Relaxed structures from a DFT study of the gas-phase reaction WF6 + SiH(NH2)3 → WHF5 + SiF(NH2)3; second reactant: a molecular model of a hydride on nitride, surface modeled: silicon nitride

They can include metastable forms and fragments. Learned potentials proposed many of the starting structures.

The products' complex (6 F, 7 H, 3 N, 1 Si and 1 W atoms, singlet), relaxed in ωB97X-D3(BJ):
18
pbc="F F F"
W 0.166 -2.026 -0.749
F -1.126 0.385 1.917
F 2.038 -1.797 -1.037
F -0.224 -0.764 -2.087
F 0.325 -3.155 -2.223
F -1.209 -3.252 -0.422
F 0.706 -2.579 0.94
N 0.319 2.505 1.502
H 0.683 3.296 0.999
H 0.424 2.579 2.501
Si -0.36 1.156 0.748
H -1.133 -1.166 -0.112
N -1.184 1.609 -0.641
H -1.315 0.98 -1.418
H -1.797 2.408 -0.658
N 0.82 -0.075 0.215
H 1.388 -0.399 0.996
H 1.478 0.297 -0.468

The reactants' complex (6 F, 7 H, 3 N, 1 Si and 1 W atoms, singlet), relaxed in ωB97X-D3(BJ):
18
pbc="F F F"
W 1.171 -1.335 1.212
F 1.267 -0.185 2.681
F 2.645 -2.296 0.611
F -0.568 -1.924 1.59
F 1.475 -2.559 2.579
F 2.242 0.027 0.468
F 0.602 -1.78 -0.52
N -2.093 1.752 -1.02
H -3.088 1.608 -0.972
H -1.833 2.722 -1.102
Si -0.978 0.473 -0.921
H -1.773 -0.763 -1.04
N -0.214 0.376 0.721
H 0.333 1.217 0.894
H -0.938 0.34 1.436
N 0.343 0.831 -1.924
H 0.188 1.157 -2.864
H 1.217 0.337 -1.828
